Relaxed structures: P63/mmc Ru(10-10) on R-3c NaNO3(10-14)

7 cells of Ru(10-10) on 2 of NaNO3(10-14), with [1-21-3] along [1-210]; the film is strained by −0.3% and −1.3% in the plane and +0.6% along its normal. The learned potential PET-MAD placed the film on the substrate, for up to three pairs of terminations. DFT then relaxed up to 6 Å on each side of the interface, with the rest of the substrate held and the rest of the film rigid, and the same atoms of each slab alone.

The interface (N28Na28O84Ru70), relaxed in r2SCAN+rVV10:
210
Lattice="5.0344 0 0 0 15.7597 0 0 0 44.8" pbc="T T F"
O 3.165 1.678 6.698
O 1.847 5.631 6.689
O 3.165 9.557 6.698
O 1.847 13.511 6.689
O 1.252 2.44 7.356
N 2.507 2.457 7.397
N 2.509 6.399 7.397
O 3.764 6.378 7.355
O 1.252 10.32 7.356
N 2.507 10.337 7.397
N 2.509 14.279 7.397
O 3.764 14.258 7.355
Na 5.019 0.474 7.495
Na 0.002 4.418 7.49
Na 5.019 8.354 7.495
Na 0.002 12.298 7.49
O 3.083 3.282 8.152
O 1.935 7.218 8.161
O 3.083 11.162 8.152
O 1.935 15.098 8.161
O 4.383 0.909 9.703
O 0.644 4.844 9.701
O 4.383 8.789 9.703
O 0.644 12.724 9.701
O 1.242 1.679 10.413
N 5.027 1.691 10.435
Na 2.523 3.64 10.423
N 0.001 5.628 10.431
O 3.786 5.618 10.41
Na 2.505 7.581 10.424
O 1.242 9.559 10.413
N 5.027 9.57 10.435
Na 2.523 11.52 10.423
N 0.001 13.508 10.431
O 3.786 13.498 10.41
Na 2.505 15.461 10.424
O 4.421 2.486 11.183
O 0.608 6.421 11.181
O 4.421 10.365 11.183
O 0.608 14.301 11.181
O 3.146 0.12 12.679
O 1.888 4.06 12.679
O 3.146 8 12.679
O 1.888 11.94 12.679
O 1.259 0.924 13.414
N 2.517 0.924 13.414
Na 0 2.894 13.414
N 2.517 4.864 13.414
O 3.776 4.864 13.414
Na 0 6.833 13.414
O 1.259 8.803 13.414
N 2.517 8.803 13.414
Na 0 10.773 13.414
N 2.517 12.743 13.414
O 3.776 12.743 13.414
Na 0 14.713 13.414
O 3.146 1.728 14.15
O 1.888 5.667 14.15
O 3.146 9.607 14.15
O 1.888 13.547 14.15
O 0.629 3.336 15.622
O 4.405 7.276 15.622
O 0.629 11.216 15.622
O 4.405 15.156 15.622
N 0 0.2 16.358
O 1.258 0.2 16.358
Na 2.517 2.17 16.358
N 0 4.14 16.358
O 3.776 4.14 16.358
Na 2.517 6.11 16.358
N 0 8.08 16.358
O 1.258 8.08 16.358
Na 2.517 10.05 16.358
N 0 12.02 16.358
O 3.776 12.02 16.358
Na 2.517 13.99 16.358
O 4.405 1.004 17.093
O 0.629 4.944 17.093
O 4.405 8.884 17.093
O 0.629 12.824 17.093
O 1.888 2.613 18.565
O 3.146 6.553 18.565
O 1.888 10.493 18.565
O 3.146 14.433 18.565
Na 0 1.447 19.301
N 2.517 3.417 19.301
O 3.776 3.417 19.301
Na 0 5.387 19.301
O 1.259 7.357 19.301
N 2.517 7.357 19.301
Na 0 9.327 19.301
N 2.517 11.297 19.301
O 3.776 11.297 19.301
Na 0 13.267 19.301
O 1.259 15.236 19.301
N 2.517 15.236 19.301
O 3.146 0.281 20.037
O 1.888 4.221 20.037
O 3.146 8.161 20.037
O 1.888 12.101 20.037
O 4.419 5.817 21.509
O 0.663 1.913 21.552
O 0.651 9.782 21.567
O 4.455 13.674 21.573
Na 2.501 4.61 22.165
N 0.02 6.603 22.245
O 1.269 6.604 22.224
Na 2.541 0.724 22.292
N 0.022 2.692 22.301
O 3.805 2.67 22.29
Na 2.546 8.569 22.259
Na 2.535 12.495 22.309
N 0.038 14.487 22.296
O 1.29 14.494 22.31
N 0.038 10.534 22.361
O 3.821 10.542 22.363
O 4.439 7.388 23.003
O 4.44 15.293 23.015
O 0.627 3.483 23.052
O 0.677 11.272 23.144
O 3.119 4.964 24.261
O 2.179 8.703 24.543
O 3.193 12.903 24.539
O 2.083 1.241 24.558
Na 0.165 0.157 25.169
N 2.646 5.689 25.154
O 1.437 5.937 25.237
Na 0.063 7.926 25.186
N 2.709 13.835 25.23
N 2.632 2.095 25.293
N 2.506 9.639 25.318
O 1.476 13.975 25.332
O 3.872 2.126 25.417
Na 5.021 4.122 25.389
Na 0.066 11.944 25.446
O 3.7 9.919 25.511
O 3.504 14.575 25.89
O 1.89 2.885 25.966
O 3.484 6.135 26.025
O 1.573 10.222 25.962
Ru 3.954 14.755 28.121
Ru 0.382 1.264 28.217
Ru 1.863 3.463 28.16
Ru 3.29 5.794 28.17
Ru 1.142 10.26 28.178
Ru 2.543 12.513 28.244
Ru 4.717 8.027 28.261
Ru 2.924 1.237 28.912
Ru 4.364 3.523 28.903
Ru 0.78 5.755 28.897
Ru 2.207 8.009 28.918
Ru 3.654 10.27 28.912
Ru 0.029 12.518 28.899
Ru 1.444 14.77 28.899
Ru 4.715 0.138 30.434
Ru 1.129 2.388 30.437
Ru 2.563 4.63 30.415
Ru 0.407 9.135 30.444
Ru 1.845 11.396 30.443
Ru 3.265 13.634 30.433
Ru 4.004 6.884 30.454
Ru 2.202 0.126 31.207
Ru 3.638 2.39 31.207
Ru 0.045 4.636 31.205
Ru 1.488 6.876 31.211
Ru 2.919 9.142 31.213
Ru 4.361 11.39 31.215
Ru 0.751 13.646 31.213
Ru 0.401 1.256 32.795
Ru 1.84 3.503 32.792
Ru 3.281 5.76 32.794
Ru 4.718 8.01 32.802
Ru 1.123 10.263 32.797
Ru 2.559 12.516 32.792
Ru 3.995 14.767 32.796
Ru 2.919 1.258 33.563
Ru 4.358 3.509 33.563
Ru 0.762 5.76 33.563
Ru 2.2 8.012 33.563
Ru 3.639 10.263 33.563
Ru 0.043 12.514 33.563
Ru 1.481 14.766 33.563
Ru 4.717 0.131 35.144
Ru 1.121 2.382 35.144
Ru 2.559 4.633 35.144
Ru 3.998 6.885 35.144
Ru 0.402 9.136 35.144
Ru 1.84 11.387 35.144
Ru 3.279 13.639 35.144
Ru 2.202 0.13 35.925
Ru 3.64 2.381 35.925
Ru 0.044 4.632 35.925
Ru 1.483 6.884 35.925
Ru 2.921 9.135 35.925
Ru 4.359 11.386 35.925
Ru 0.763 13.638 35.925
Ru 0.404 1.256 37.449
Ru 1.842 3.508 37.449
Ru 3.281 5.759 37.449
Ru 4.719 8.011 37.449
Ru 1.123 10.262 37.449
Ru 2.561 12.513 37.449
Ru 4 14.765 37.449
Ru 2.919 1.259 38.13
Ru 4.357 3.51 38.13
Ru 0.761 5.762 38.13
Ru 2.2 8.013 38.13
Ru 3.638 10.264 38.13
Ru 0.042 12.516 38.13
Ru 1.48 14.767 38.13

The strained slab of P63/mmc Ru(10-10) alone (Ru70), relaxed in r2SCAN+rVV10:
70
Lattice="5.0344 0 0 0 15.7597 0 0 0 23.04" pbc="T T F"
Ru 0.448 1.209 6.545
Ru 1.886 3.46 6.545
Ru 3.325 5.712 6.545
Ru 4.764 7.963 6.545
Ru 1.167 10.214 6.545
Ru 2.606 12.466 6.545
Ru 4.044 14.717 6.545
Ru 2.966 1.208 7.238
Ru 4.404 3.46 7.238
Ru 0.808 5.711 7.238
Ru 2.247 7.962 7.238
Ru 3.685 10.214 7.238
Ru 0.089 12.465 7.238
Ru 1.527 14.717 7.238
Ru 4.764 0.083 8.783
Ru 1.168 2.334 8.783
Ru 2.607 4.586 8.784
Ru 4.045 6.837 8.784
Ru 0.449 9.088 8.783
Ru 1.888 11.34 8.784
Ru 3.326 13.591 8.783
Ru 2.247 0.083 9.555
Ru 3.685 2.335 9.555
Ru 0.089 4.586 9.555
Ru 1.527 6.837 9.555
Ru 2.966 9.089 9.555
Ru 4.404 11.34 9.555
Ru 0.808 13.592 9.555
Ru 0.449 1.208 11.134
Ru 1.887 3.46 11.134
Ru 3.325 5.711 11.134
Ru 4.764 7.962 11.134
Ru 1.168 10.214 11.134
Ru 2.606 12.465 11.134
Ru 4.045 14.717 11.134
Ru 2.966 1.209 11.905
Ru 4.404 3.46 11.905
Ru 0.808 5.711 11.905
Ru 2.247 7.963 11.905
Ru 3.685 10.214 11.905
Ru 0.089 12.466 11.905
Ru 1.527 14.717 11.905
Ru 4.763 0.082 13.486
Ru 1.167 2.333 13.486
Ru 2.606 4.585 13.486
Ru 4.044 6.836 13.486
Ru 0.448 9.087 13.486
Ru 1.887 11.339 13.486
Ru 3.325 13.59 13.486
Ru 2.248 0.081 14.266
Ru 3.687 2.332 14.266
Ru 0.09 4.584 14.266
Ru 1.529 6.835 14.266
Ru 2.967 9.086 14.266
Ru 4.406 11.338 14.266
Ru 0.81 13.589 14.266
Ru 0.45 1.208 15.791
Ru 1.889 3.459 15.791
Ru 3.327 5.71 15.791
Ru 4.765 7.962 15.791
Ru 1.169 10.213 15.791
Ru 2.608 12.464 15.791
Ru 4.046 14.716 15.791
Ru 2.965 1.21 16.471
Ru 4.404 3.462 16.471
Ru 0.807 5.713 16.471
Ru 2.246 7.964 16.471
Ru 3.684 10.216 16.471
Ru 0.088 12.467 16.471
Ru 1.527 14.718 16.471
